Relaxed point defects in Ag2CdSiS4 (Pmn21)

Each is one defect in a periodic cell, named by the atoms that it adds and removes. Nearby atoms may have rearranged, and its site needn't be the most stable one. Unless it was free, the lattice is the bulk crystal's, which may come from another functional.

One S vacancy (Ag12Cd6S23Si6, charge +2), relaxed in r2SCAN:
47
Lattice="0 7.0444 -6.6069 7.648 0 -6.6069 -7.648 -7.0444 -6.6069" pbc="T T T"
Ag -2.046 -1.375 -16.555
S 3.506 2.415 -14.516
S 1.752 -1.329 -14.159
S 0.088 -4.345 -14.058
S -1.698 -1.346 -14.094
Si 0.043 -2.33 -13.354
Cd -3.802 -2.662 -13.348
Cd 3.97 4.54 -13.213
Ag 2.353 0.767 -13.059
Ag -2.307 0.737 -12.962
S 0.052 -2.256 -11.221
Cd -0.01 -4.713 -10.809
S -3.692 -2.818 -10.792
S -5.47 1.116 -10.777
S -2.139 -6.001 -10.743
S 5.506 1.247 -10.729
S 2.022 1.259 -10.696
S 3.679 4.262 -10.723
S -2.07 1.306 -10.598
Si -3.76 -4.791 -10.042
Ag -5.571 -1.324 -10.05
Ag -1.943 -1.175 -9.988
Ag 2.022 -1.156 -9.965
Si -3.875 2.319 -10.021
Si 3.78 2.276 -9.993
Cd 0.016 2.664 -9.998
Ag 2.023 5.95 -9.782
S -3.56 -4.792 -7.908
S 3.767 2.133 -7.873
S -0.1 2.77 -7.459
S 1.761 -1.219 -7.435
S 5.965 -1.169 -7.392
S -1.769 -1.091 -7.434
S 1.773 5.79 -7.329
Ag -5.569 -5.803 -6.708
Cd -3.844 -2.605 -6.715
Si 0.013 4.762 -6.697
Ag 1.723 1.224 -6.602
Ag 5.829 1.284 -6.626
Ag -2.177 1.436 -6.617
Si -0.012 -1.537 -6.456
S -0.004 4.813 -4.575
S -0.034 -2.007 -4.468
S -3.849 -2.755 -4.188
S 2.109 1.257 -4.085
Cd -0.013 2.565 -3.426
Ag -2.144 -1.143 -3.234

One S vacancy (Ag12Cd6S23Si6, charge -2), relaxed in r2SCAN:
47
Lattice="0 7.0444 -6.6069 7.648 0 -6.6069 -7.648 -7.0444 -6.6069" pbc="T T T"
Ag -2.04 -1.234 -16.408
Cd 0.124 1.616 -15.931
S 3.753 2.182 -14.564
S 0.037 -4.384 -14.117
S 5.885 5.808 -13.98
S 1.713 -1.357 -13.942
S -1.719 -1.294 -13.934
Ag -1.048 2.438 -13.617
Ag 1.47 1.314 -13.539
Cd 3.718 4.456 -13.425
Cd -3.776 -2.646 -13.288
Si -0.027 -2.409 -13.247
S -0.032 -2.668 -11.163
S 1.987 1.275 -10.883
S -1.976 1.362 -10.881
S -2.138 -5.947 -10.848
S 3.658 -2.787 -10.77
S -5.361 1.052 -10.845
S 3.803 4.24 -10.825
S -3.706 -2.786 -10.729
S 5.472 1.194 -10.693
Si -3.766 2.246 -10.103
Si 3.718 2.254 -10.077
Cd -0.01 2.824 -10.114
Si -3.72 -4.789 -10.039
Ag -1.588 -1.046 -9.974
Ag 1.577 -1.113 -9.941
Ag -5.594 -1.315 -9.837
Ag 2.172 5.896 -9.81
S -3.541 -4.877 -7.907
S 3.64 2.166 -7.942
S 0.026 2.808 -7.491
S 1.545 -1.371 -7.406
S -1.816 -1.027 -7.412
S 1.757 5.819 -7.326
Ag -5.636 -5.71 -6.692
Cd -3.761 -2.582 -6.738
Ag 5.724 1.278 -6.727
Si -0.001 4.777 -6.7
Ag 1.682 1.021 -6.568
Ag -1.849 1.371 -6.585
Si -0.279 -2.343 -6.531
S -0.014 4.835 -4.565
S 0.007 -1.845 -4.411
S 2.111 1.273 -4.052
Cd -0.05 2.562 -3.443
Ag -2.189 -1.297 -3.271

One S vacancy (Ag12Cd6S23Si6, charge +1, atomic moments summing to 0.6 μB), loosely relaxed in r2SCAN:
47
Lattice="0 7.0444 -6.6069 7.648 0 -6.6069 -7.648 -7.0444 -6.6069" pbc="T T T"
Ag -2.006 -1.374 -16.575
S 3.63 2.39 -14.503
S 0.067 -4.357 -14.069
S -1.701 -1.367 -14.099
S 1.773 -1.355 -14.15
Cd -3.817 -2.684 -13.353
Si 0.053 -2.339 -13.365
Cd 3.916 4.561 -13.186
Ag 2.391 0.772 -13.094
Ag -2.324 0.735 -12.997
S 0.084 -2.251 -11.238
Cd 0.015 -4.695 -10.803
S -3.666 -2.818 -10.797
S -2.112 -5.985 -10.734
S -5.464 1.108 -10.741
S 2.001 1.281 -10.732
S 5.47 1.254 -10.686
S 3.677 4.28 -10.674
S -2.06 1.28 -10.63
Cd -0.012 2.747 -10.095
Si -3.75 -4.789 -10.036
Ag -5.559 -1.344 -10.036
Ag -1.885 -1.202 -9.966
Ag 2.058 -1.115 -9.964
Si -3.842 2.306 -10.011
Si 3.741 2.283 -9.975
Ag 1.934 5.951 -9.778
S -3.598 -4.788 -7.902
S 3.657 2.105 -7.847
S 1.741 -1.492 -7.511
S -1.776 -1.127 -7.465
S -0.101 2.814 -7.524
S 5.948 -1.152 -7.336
S 1.782 5.813 -7.309
Ag -5.594 -5.789 -6.676
Cd -3.738 -2.574 -6.702
Ag 1.549 1.029 -6.671
Si 0.012 4.773 -6.708
Ag -2.086 1.298 -6.607
Ag 5.764 1.321 -6.638
Si 0.029 -1.015 -6.328
S 0.022 4.775 -4.577
S -0.075 -1.956 -4.444
S -3.846 -2.774 -4.184
S 2.147 1.255 -4.115
Cd -0.003 2.509 -3.454
Ag -2.152 -1.151 -3.185

One S vacancy (Ag12Cd6S23Si6, charge -1, atomic moments summing to 0.6 μB), loosely relaxed in r2SCAN:
47
Lattice="0 7.0444 -6.6069 7.648 0 -6.6069 -7.648 -7.0444 -6.6069" pbc="T T T"
Ag -2.036 -1.27 -16.378
S 3.763 2.182 -14.561
S 0.057 -4.37 -14.095
S 5.906 5.804 -13.978
S -1.744 -1.272 -13.891
S 1.649 -1.243 -13.925
Ag 1.416 1.456 -13.728
Ag -1.136 2.419 -13.697
Cd 3.785 4.441 -13.375
Cd -3.797 -2.676 -13.293
Si -0.047 -2.395 -13.263
S -0.025 -2.597 -11.137
S -2.022 1.344 -10.915
S 2.027 1.255 -10.91
S 3.683 -2.776 -10.778
S -5.434 1.082 -10.771
S 3.82 4.227 -10.792
S -2.097 -5.929 -10.743
S -3.726 -2.795 -10.721
S 5.502 1.171 -10.699
Si 3.745 2.227 -10.07
Si -3.78 2.258 -10.103
Cd 0.011 2.686 -10.063
Si -3.74 -4.788 -10.004
Ag -1.676 -1.032 -9.978
Ag 1.699 -1.106 -9.94
Ag -5.6 -1.327 -9.823
Ag 2.112 5.854 -9.84
Cd 0.109 -4.854 -9.594
S -3.61 -4.853 -7.858
S 3.698 2.124 -7.928
S 0.008 2.759 -7.464
S 1.6 -1.384 -7.411
S -1.78 -1.14 -7.415
S 1.752 5.778 -7.346
Cd -3.86 -2.533 -6.748
Si -0.002 4.745 -6.687
Ag -5.681 -5.801 -6.634
Si -0.176 -2.379 -6.587
Ag 1.746 1.041 -6.569
Ag -1.88 1.293 -6.592
Ag 5.777 1.262 -6.623
S -0.015 4.822 -4.554
S -0.003 -2.013 -4.46
S 2.122 1.24 -4.04
Cd -0.039 2.549 -3.438
Ag -2.14 -1.289 -3.264

One Ag vacancy (Ag11Cd6S24Si6, charge -1), relaxed in r2SCAN:
47
Lattice="0 7.0444 -6.6069 7.648 0 -6.6069 -7.648 -7.0444 -6.6069" pbc="T T T"
Ag -1.98 -1.241 -16.517
S 3.816 2.224 -14.505
S -0.035 2.785 -14.122
S 0.17 -4.275 -13.994
S -1.735 -1.206 -14.008
S 1.727 -1.187 -14.016
S 5.955 5.843 -13.989
Cd -3.858 -2.555 -13.356
Cd 3.858 4.486 -13.35
Si 0.003 -2.283 -13.341
Ag 1.779 1.249 -13.228
Ag -1.941 1.288 -13.235
S -0.02 -2.184 -11.198
S -5.514 1.231 -10.861
S -3.844 -2.81 -10.783
S 3.81 4.25 -10.778
S -2.082 -5.833 -10.705
S -2.089 1.212 -10.706
S 2.109 1.211 -10.713
S 5.589 1.213 -10.68
Cd 0.075 -4.492 -10.127
Cd 0.001 2.578 -10.053
Si -3.818 -4.785 -9.988
Si -3.859 2.249 -10.041
Si 3.843 2.265 -10.017
Ag -2.042 -1.234 -9.896
Ag 2.016 -1.234 -9.921
Ag -5.621 -1.133 -9.936
Ag 2.011 5.844 -9.831
S -3.994 -4.915 -7.889
S 3.851 2.198 -7.887
S -0.025 2.774 -7.487
S -1.763 -1.235 -7.389
S 1.726 -1.225 -7.412
S 1.736 5.89 -7.346
Cd -3.875 -2.666 -6.775
Si -0.011 -2.285 -6.73
Si 0.058 4.769 -6.719
Ag -1.842 1.218 -6.578
Ag 1.804 1.242 -6.623
Ag 5.917 1.296 -6.615
S 0.021 -2.208 -4.598
S 0.022 4.781 -4.581
S -3.817 -2.797 -4.187
S 2.111 1.197 -4.138
Ag -2.013 -1.249 -3.279
Cd 0.063 2.569 -3.317

One Cd vacancy (Ag12Cd5S24Si6, charge -2), relaxed in r2SCAN:
47
Lattice="0 7.0444 -6.6069 7.648 0 -6.6069 -7.648 -7.0444 -6.6069" pbc="T T T"
S 2.08 1.238 -17.271
Ag -2.089 -1.177 -16.51
S 3.845 2.188 -14.509
S 0.014 2.859 -14.232
S -0.014 -4.223 -14.124
S -1.715 -1.182 -14.006
S 1.735 -1.206 -13.998
Cd 3.827 4.464 -13.416
Cd -3.771 -2.551 -13.297
Ag 1.693 1.286 -13.266
Si 0.005 -2.253 -13.247
Ag -1.706 1.331 -13.233
S -0.003 -2.458 -11.192
S 7.631 4.873 -11.199
S -3.856 -2.817 -10.755
S 3.808 4.223 -10.825
S -2.112 -5.841 -10.689
S -2.037 1.178 -10.704
S 2.096 1.163 -10.724
S 5.551 1.206 -10.7
Si -3.829 2.2 -10.06
Cd 0.017 2.584 -10.099
Si -3.81 -4.834 -10.041
Ag 1.887 -1.337 -9.956
Si 3.802 2.251 -10.035
Ag -1.876 -1.319 -9.935
Ag -5.583 -1.145 -9.919
Ag 2.065 5.849 -9.879
S -3.857 -4.884 -7.895
S 3.805 2.235 -7.903
S 0.005 2.82 -7.499
S -1.726 -1.216 -7.391
S 1.736 -1.201 -7.411
S 5.931 -1.173 -7.403
S 1.75 5.853 -7.375
Cd -3.831 -2.612 -6.764
Si 0.01 -2.321 -6.726
Si 0.01 4.799 -6.716
Ag -1.808 1.224 -6.607
Ag 1.789 1.223 -6.602
Ag -5.879 -5.732 -6.506
Ag 5.825 1.325 -6.527
S 0.036 -2.173 -4.579
S -3.795 -2.829 -4.19
S 2.024 1.23 -4.094
Cd -0.021 2.629 -3.427
Ag -2.025 -1.255 -3.298

One Cd vacancy (Ag12Cd5S24Si6, charge -1, atomic moments summing to 0.8 μB), relaxed in r2SCAN:
47
Lattice="0 7.0444 -6.6069 7.648 0 -6.6069 -7.648 -7.0444 -6.6069" pbc="T T T"
S 2.074 1.213 -17.262
Ag -2.103 -1.19 -16.534
S 3.831 2.176 -14.499
S -0.007 2.865 -14.263
S -0.007 -4.233 -14.113
S -1.721 -1.179 -14.018
S 1.743 -1.188 -14.005
Cd 3.847 4.456 -13.395
Cd -3.797 -2.549 -13.32
Si 0.008 -2.238 -13.295
Ag 1.671 1.324 -13.258
Ag -1.696 1.339 -13.241
S 0.018 -2.43 -11.221
S 3.789 4.211 -10.812
S -2.075 -5.834 -10.665
S -3.806 -2.808 -10.746
S 2.088 1.143 -10.724
S -2.039 1.191 -10.713
S 5.544 1.187 -10.703
Cd 0.032 2.581 -10.074
Si -3.784 -4.841 -10.035
Ag -1.843 -1.335 -9.966
Si -3.835 2.182 -10.041
Si 3.799 2.234 -10.035
Ag 1.874 -1.363 -9.924
Ag -5.594 -1.183 -9.932
Ag 2.044 5.858 -9.892
S -3.84 -4.877 -7.882
S 3.813 2.224 -7.9
S 0.012 2.821 -7.489
S -1.721 -1.207 -7.407
S 1.742 -1.205 -7.387
S 5.929 -1.172 -7.408
S 1.747 5.875 -7.38
Cd -3.819 -2.591 -6.761
Si 0.006 -2.315 -6.726
Si 0.013 4.807 -6.723
Ag -1.802 1.232 -6.605
Ag 1.803 1.233 -6.592
Ag -5.859 -5.686 -6.494
Ag 5.812 1.327 -6.511
S 0.008 -2.18 -4.58
S -0.008 4.872 -4.593
S -3.853 -2.838 -4.177
S 2.042 1.25 -4.084
Cd -0.04 2.617 -3.438
Ag -2.05 -1.285 -3.308

One Si vacancy (Ag12Cd6S24Si5, charge -4), relaxed in r2SCAN:
47
Lattice="0 7.0444 -6.6069 7.648 0 -6.6069 -7.648 -7.0444 -6.6069" pbc="T T T"
Ag -2.045 -1.234 -16.504
S 3.797 2.302 -14.55
S -0.034 -4.28 -14.148
S 0.023 2.869 -14.094
S 1.773 -1.323 -13.971
S -1.718 -1.234 -14.004
S 5.932 5.838 -13.896
Cd 3.592 4.611 -13.455
Cd -3.796 -2.58 -13.361
Ag 1.607 1.17 -13.355
Si 0.016 -2.312 -13.305
Ag -1.555 1.259 -13.221
S -0.013 -2.29 -11.207
S -7.591 -2.184 -11.109
S -2.121 -5.859 -10.757
S -3.841 -2.849 -10.82
S -5.514 1.196 -10.765
S 2.086 1.272 -10.783
S 3.816 4.286 -10.823
S -2.069 1.236 -10.729
S 5.518 1.18 -10.707
Si -3.795 2.296 -10.06
Si 3.806 2.304 -10.09
Si -3.846 -4.822 -10.022
Cd 0.004 2.777 -10.019
Cd 0.028 -4.528 -9.86
Ag -2.088 -1.215 -9.859
Ag -5.523 -1.17 -9.842
Ag 2.153 -1.158 -9.84
Ag 1.765 5.694 -9.805
S -3.79 -4.866 -7.91
S 3.795 2.267 -7.946
S -1.674 -1.176 -7.482
S 1.684 -1.134 -7.467
S -0.027 2.797 -7.349
S 1.76 5.851 -7.307
Cd -3.526 -2.525 -6.802
Ag -1.992 1.094 -6.662
Ag 1.792 1.143 -6.661
Ag -5.822 -5.73 -6.641
Ag 5.755 1.257 -6.645
Si 0.014 4.779 -6.644
S -0.028 -2.173 -4.613
S -3.848 -2.797 -4.251
S 2.082 1.169 -4.088
Cd -0.033 2.519 -3.527
Ag -1.818 -1.378 -3.167

One Si vacancy (Ag12Cd6S24Si5, charge -3, atomic moments summing to 0.7 μB), relaxed in r2SCAN:
47
Lattice="0 7.0444 -6.6069 7.648 0 -6.6069 -7.648 -7.0444 -6.6069" pbc="T T T"
Ag -2.045 -1.257 -16.519
S 3.774 2.272 -14.533
S -0.016 -4.279 -14.139
S 0.027 2.956 -14.1
S 1.775 -1.301 -13.968
S -1.724 -1.23 -14.012
S 5.919 5.825 -13.914
Cd -3.797 -2.609 -13.372
Ag 1.545 1.182 -13.417
Cd 3.652 4.558 -13.395
Si 0.014 -2.304 -13.318
Ag -1.535 1.285 -13.232
S -0.037 -2.287 -11.213
S -7.599 -2.192 -11.117
S -3.84 -2.845 -10.821
S -5.504 1.217 -10.761
S 2.07 1.246 -10.787
S 3.781 4.265 -10.779
S -2.099 -5.864 -10.746
S 5.525 1.18 -10.692
S -2.048 1.26 -10.725
Si 3.792 2.266 -10.072
Cd 0.02 2.806 -10.052
Si -3.819 -4.815 -10.017
Si -3.784 2.307 -10.048
Cd 0.032 -4.528 -9.872
Ag -5.533 -1.166 -9.854
Ag -2.092 -1.219 -9.861
Ag 2.001 -1.171 -9.921
Ag 1.715 5.717 -9.778
S -3.752 -4.851 -7.897
S 3.754 2.196 -7.919
S 1.703 -1.19 -7.496
S -1.691 -1.14 -7.483
S -0.027 2.787 -7.384
S 1.755 5.843 -7.298
Cd -3.542 -2.506 -6.763
Ag -5.788 -5.729 -6.64
Ag -1.993 1.122 -6.633
Ag 1.762 1.097 -6.627
Ag 5.784 1.261 -6.639
Si 0.008 4.762 -6.649
S 0.018 -2.149 -4.689
S -3.817 -2.757 -4.189
S 2.097 1.166 -4.076
Cd -0.021 2.526 -3.51
Ag -1.73 -1.36 -3.194

One interstitial S atom (Ag12Cd6S25Si6, charge -2), relaxed in r2SCAN:
49
Lattice="0 7.0444 -6.6069 7.648 0 -6.6069 -7.648 -7.0444 -6.6069" pbc="T T T"
S 1.844 0.938 -16.717
Ag -1.949 -1.296 -16.615
S 3.849 1.776 -14.401
S 0.16 -4.255 -14.137
S -1.687 -1.223 -14.103
S -0.141 2.84 -14.098
S 1.7 -1.156 -13.909
S 6.037 5.908 -13.918
Cd 3.867 4.218 -13.574
Cd -3.753 -2.568 -13.484
Si 0.028 -2.294 -13.334
Ag -2.012 1.222 -13.226
Ag 1.678 1.354 -13.232
Ag -5.809 0.871 -12.739
S -7.507 -2.223 -11.213
S -0.135 -2.214 -11.194
S -3.746 -2.872 -10.966
S -2.064 -5.938 -10.931
S 3.832 4.247 -10.922
S -2.243 1.239 -10.72
S 2.065 1.234 -10.731
S 5.593 1.282 -10.735
Si -3.768 -4.875 -10.232
Cd -0.073 -4.496 -10.094
Ag 1.928 -1.217 -10.067
Si 3.812 2.297 -10.093
Cd -0.138 2.497 -10.139
Si -4.054 2.364 -10.011
Ag 2.064 5.834 -10.007
Ag -2.1 -1.145 -9.888
Ag -5.415 -1.534 -9.727
S 3.947 -2.577 -9.527
S -3.818 -4.867 -8.181
S 3.817 2.199 -7.967
S 0.082 2.899 -7.592
S 1.83 5.874 -7.475
S 1.681 -1.224 -7.394
S -1.721 -1.108 -7.378
Cd -3.71 -2.532 -6.921
Ag 1.717 1.199 -6.76
Ag 5.955 1.347 -6.787
Si -0.028 -2.238 -6.723
Si 0.097 4.846 -6.735
Ag -1.658 1.415 -6.586
S -4.792 -4.026 -5.348
S 0.002 -2.258 -4.586
S 2.09 1.171 -4.287
Cd 0.094 2.579 -3.455
Ag -1.756 -1.036 -3.277

One interstitial S atom (Ag12Cd6S25Si6, charge -1, atomic moments summing to 0.8 μB), loosely relaxed in r2SCAN:
49
Lattice="0 7.0444 -6.6069 7.648 0 -6.6069 -7.648 -7.0444 -6.6069" pbc="T T T"
S 1.977 0.886 -16.984
Ag -2.011 -1.34 -16.587
S 3.756 1.796 -14.445
S 0.113 -4.281 -14.106
S -1.735 -1.257 -14.077
S -0.126 2.831 -14.144
S 1.645 -1.15 -13.949
S 6.008 5.908 -13.908
Cd 3.857 4.246 -13.585
Cd -3.803 -2.601 -13.435
Si -0.013 -2.306 -13.323
Ag -1.911 1.185 -13.221
Ag 1.633 1.335 -13.183
S -7.547 -2.216 -11.185
S -0.147 -2.241 -11.184
S -2.071 -5.963 -10.851
S -3.76 -2.917 -10.902
S 3.793 4.23 -10.93
S 5.586 1.293 -10.763
S -2.204 1.248 -10.735
S 2.068 1.196 -10.719
Si -3.798 -4.919 -10.18
Cd -0.009 -4.558 -10.113
Ag 1.934 -1.258 -10.054
Si 3.804 2.286 -10.088
Cd -0.089 2.511 -10.119
Si -3.969 2.354 -10.018
Ag -2.099 -1.157 -9.898
Ag 2.057 5.792 -9.927
Ag -5.45 -1.539 -9.744
S 4.049 -2.573 -9.6
S -3.804 -4.901 -8.09
S 3.792 2.189 -7.959
S 0.079 2.903 -7.563
S 1.701 -1.234 -7.42
S -1.705 -1.095 -7.393
S 1.812 5.905 -7.409
Cd -3.748 -2.481 -7.088
Si -0.015 -2.247 -6.745
Ag 1.703 1.179 -6.719
Ag 5.872 1.336 -6.72
Si 0.074 4.852 -6.704
Ag -1.718 1.436 -6.634
Ag -5.588 -5.896 -6.34
S -4.795 -3.795 -5.252
S 0.02 -2.269 -4.612
S 2.071 1.135 -4.228
Cd 0.07 2.578 -3.443
Ag -1.669 -0.986 -3.26

One interstitial Cd atom (Ag12Cd7S24Si6, charge +2), relaxed in r2SCAN:
49
Lattice="0 7.0444 -6.6069 7.648 0 -6.6069 -7.648 -7.0444 -6.6069" pbc="T T T"
S 1.938 1.247 -17.282
Ag -2.027 -1.475 -16.643
Cd 0.09 0.149 -15.658
S 3.768 2.173 -14.49
S -0.064 2.857 -14.172
S -0.013 -4.227 -14.078
S -1.716 -1.177 -14.109
S 1.787 -1.225 -14.073
S 5.917 5.818 -14.016
Cd -3.929 -2.653 -13.462
Si 0.011 -2.25 -13.362
Cd 3.828 4.454 -13.379
Ag 1.679 1.269 -13.259
Ag -1.851 1.293 -13.203
S 0.002 -1.883 -11.281
S -3.599 -2.906 -10.907
S 2.077 1.208 -10.763
S 3.722 4.22 -10.821
S -1.95 -5.859 -10.663
S -2.184 1.215 -10.732
S 5.558 1.182 -10.733
Cd -0.036 -4.046 -10.152
Si 3.821 2.238 -10.06
Cd -0.023 2.557 -10.084
Si -3.766 -4.837 -10.015
Si -3.893 2.269 -9.994
Ag -5.404 -1.556 -9.948
Ag -2.099 -1.16 -9.858
Ag 2.081 -1.154 -9.852
Ag 1.951 5.834 -9.94
S -3.883 -4.863 -7.893
S 3.865 2.143 -7.927
S 0.019 2.787 -7.521
S 1.75 -1.193 -7.382
S -1.709 -1.141 -7.409
S 1.73 5.85 -7.434
Si 0.009 4.765 -6.767
Cd -3.632 -2.638 -6.724
Si 0.01 -2.209 -6.706
Ag -5.933 -5.852 -6.595
Ag 5.873 1.184 -6.598
Ag -1.819 1.317 -6.604
Ag 1.82 1.262 -6.627
S -0.055 -2.211 -4.59
S 0.089 4.786 -4.606
S -3.92 -2.814 -4.195
S 2.163 1.189 -4.141
Cd 0.018 2.489 -3.453
Ag -2.097 -1.251 -3.305

One interstitial Si atom (Ag12Cd6S24Si7, charge +2), loosely relaxed in r2SCAN:
49
Lattice="0 7.0444 -6.6069 7.648 0 -6.6069 -7.648 -7.0444 -6.6069" pbc="T T T"
S 2.046 1.114 -17.3
Ag -2.1 -1.172 -16.402
S 3.818 2.225 -14.499
S -0.029 -4.261 -14.093
S 1.695 -1.246 -14.1
S 0.008 2.774 -14.056
S -1.739 -1.203 -13.945
Cd 3.863 4.503 -13.352
Cd -3.817 -2.541 -13.288
Si -0.009 -2.278 -13.31
Ag 1.795 1.17 -13.321
Ag -1.837 1.25 -13.2
Si 3.807 0.065 -11.81
S 0.121 -2.194 -11.185
S 7.451 4.834 -11.244
S 3.792 4.303 -10.783
S -2.011 -5.842 -10.716
S -3.849 -2.82 -10.746
S -2.116 1.092 -10.703
S 2.13 1.249 -10.691
S 5.461 1.231 -10.74
Si -3.751 -4.824 -10.037
Cd 0.035 -4.451 -10.029
Ag -1.937 -1.363 -9.966
Ag -5.787 -1.34 -9.995
Si -3.862 2.118 -10.028
Cd -0.398 2.801 -10.022
Ag 2.218 -1.242 -9.9
Si 3.812 2.408 -9.916
Ag 2 5.838 -9.843
S -3.846 -4.902 -7.908
S 3.848 2.231 -7.841
S -1.684 -1.242 -7.477
S 5.932 -1.225 -7.487
S 0.04 2.768 -7.524
S 1.77 -1.222 -7.423
S 1.738 5.823 -7.373
Cd -3.817 -2.615 -6.866
Ag -1.783 1.189 -6.752
Si 0.003 4.76 -6.754
Si 0.035 -2.274 -6.732
Ag -5.892 -5.821 -6.587
Ag 1.817 1.202 -6.634
Ag 5.85 1.172 -6.597
S 0 -2.093 -4.601
S -3.827 -2.958 -4.256
S 2.173 1.166 -4.157
Ag -2.202 -1.26 -3.331
Cd 0.565 2.878 -3.314

One interstitial Si atom (Ag12Cd6S24Si7, charge +1, atomic moments summing to 0.6 μB), loosely relaxed in r2SCAN:
49
Lattice="0 7.0444 -6.6069 7.648 0 -6.6069 -7.648 -7.0444 -6.6069" pbc="T T T"
Ag -2.083 -1.151 -16.396
S 3.832 2.184 -14.57
S -0.031 -4.28 -14.087
S 1.704 -1.25 -14.082
S 0.081 2.769 -14.054
S -1.716 -1.206 -13.936
Cd 3.845 4.449 -13.415
Cd -3.831 -2.478 -13.259
Si 0.013 -2.295 -13.304
Ag 1.879 1.175 -13.212
Ag -1.773 1.272 -13.213
Si 3.821 0.054 -11.722
S 7.462 4.847 -11.254
S 0.187 -2.233 -11.179
S 3.778 4.413 -10.813
S -2.014 -5.824 -10.728
S -3.821 -2.809 -10.729
S -5.589 1.005 -10.714
S -2.058 1.015 -10.724
S 5.488 1.397 -10.671
S 2.06 1.413 -10.609
Si -3.831 2.03 -10.09
Cd -0.305 2.734 -10.058
Si -3.761 -4.818 -10.037
Cd 0.098 -4.495 -10.028
Ag -5.788 -1.413 -9.956
Ag -1.862 -1.41 -9.954
Ag 2.303 -1.214 -9.899
Si 3.791 2.514 -9.926
Ag 1.917 5.841 -9.882
S -3.819 -4.916 -7.912
S 3.823 2.33 -7.833
S -1.695 -1.252 -7.474
S 5.906 -1.217 -7.496
S -0.018 2.773 -7.518
S 1.762 -1.213 -7.423
S 1.709 5.831 -7.401
Cd -3.818 -2.621 -6.845
Si -0.024 4.765 -6.769
Si 0.027 -2.272 -6.733
Ag -1.814 1.179 -6.67
Ag 1.8 1.225 -6.667
Ag -5.872 -5.812 -6.594
Ag 5.789 1.182 -6.622
S -0.09 -2.09 -4.603
S -3.836 -3.093 -4.311
S 2.156 1.191 -4.169
Cd 0.403 2.799 -3.359
Ag -2.307 -1.249 -3.327

S in place of one Ag atom (Ag11Cd6S25Si6, charge +1), loosely relaxed in r2SCAN:
48
Lattice="0 7.0444 -6.6069 7.648 0 -6.6069 -7.648 -7.0444 -6.6069" pbc="T T T"
Ag -2.19 -1.219 -16.469
S 3.819 2.153 -14.616
S 0.007 -4.18 -14.092
S 0.023 2.83 -14.094
S 1.772 -1.162 -14.025
S -1.683 -1.101 -14.016
Cd -3.549 -2.679 -13.36
Si 0.033 -2.215 -13.364
Cd 3.837 4.435 -13.389
Ag -1.933 1.379 -13.311
Ag 1.808 1.261 -13.239
S -6.071 0.772 -12.637
S 0.109 -2.171 -11.224
S 7.497 4.832 -11.151
S -2.126 -5.861 -10.771
S -3.758 -2.772 -10.83
S -2.01 1.163 -10.802
S 5.544 1.216 -10.762
S 3.714 4.261 -10.805
S 2.092 1.201 -10.744
S -5.601 1 -10.627
Si -3.827 -4.76 -10.063
Si -3.709 2.216 -10.125
Si 3.815 2.27 -10.06
Cd 0.037 2.634 -10.145
Cd -0.261 -4.327 -10.016
Ag -1.881 -1.257 -9.902
Ag 2.142 -1.196 -9.911
Ag -5.717 -1.57 -9.848
Ag 2.088 5.964 -9.739
S -3.939 -4.816 -7.974
S 3.793 2.182 -7.928
S 5.925 -1.197 -7.464
S 0.081 2.882 -7.546
S -1.696 -1.161 -7.414
S 1.777 -1.207 -7.427
S 1.818 5.876 -7.122
Cd -3.78 -2.58 -6.866
Si 0.034 -2.22 -6.717
Ag -1.751 1.314 -6.665
Ag 5.858 1.253 -6.666
Ag 1.756 1.212 -6.635
Si -0.066 4.789 -6.65
S 0.043 -2.114 -4.581
S -3.87 -2.885 -4.296
S 2.072 1.243 -4.152
Ag -2.111 -1.257 -3.39
Cd -0.015 2.552 -3.404

S in place of one Cd atom (Ag12Cd5S25Si6, charge +1, atomic moments summing to 0.7 μB), loosely relaxed in r2SCAN:
48
Lattice="0 7.0444 -6.6069 7.648 0 -6.6069 -7.648 -7.0444 -6.6069" pbc="T T T"
S 0.01 -2.118 -17.771
Ag -2.019 -1.317 -16.467
S 3.813 2.099 -14.502
S 0.109 -4.352 -14.23
S 0.255 2.947 -14.122
S -1.706 -1.217 -13.971
S 5.875 5.787 -14.027
S 1.731 -1.313 -13.692
Si -0.049 -2.444 -13.379
Cd 3.796 4.391 -13.419
Ag -1.457 1.335 -13.307
Cd -3.883 -2.473 -13.239
Ag 1.717 1.212 -13.228
S -0.294 -2.732 -11.179
S -2.274 -5.658 -11.064
S -5.299 0.954 -10.763
S 3.79 4.251 -10.841
S -3.9 -2.635 -10.658
S 2.062 1.183 -10.686
S 5.503 1.176 -10.68
S -1.885 1.29 -10.746
S -0.481 -4.69 -10.596
Si -3.904 -4.634 -9.997
Si -3.745 2.12 -10.049
Si 3.789 2.288 -10.032
Cd 0.096 2.714 -9.984
Ag -1.878 -1.089 -9.892
Ag 2.066 5.843 -9.869
Ag 2.227 -1.202 -9.729
Ag -5.735 -1.189 -9.571
S -3.629 -4.888 -7.914
S 3.754 2.334 -7.898
S -1.68 -1.23 -7.377
S -0.038 2.826 -7.412
S 1.699 5.883 -7.4
S 1.784 -1.097 -7.268
Ag 5.824 1.192 -7.018
Cd -3.702 -2.655 -6.69
Si -0.014 4.829 -6.688
Ag -5.665 -5.758 -6.567
Si 0.07 -2.212 -6.606
Ag -1.844 1.22 -6.594
Ag 1.777 1.341 -6.56
S -0.02 -2.064 -4.483
S -3.954 -2.909 -4.162
S 2.101 1.248 -4.059
Cd -0.059 2.594 -3.606
Ag -2.2 -1.305 -3.329
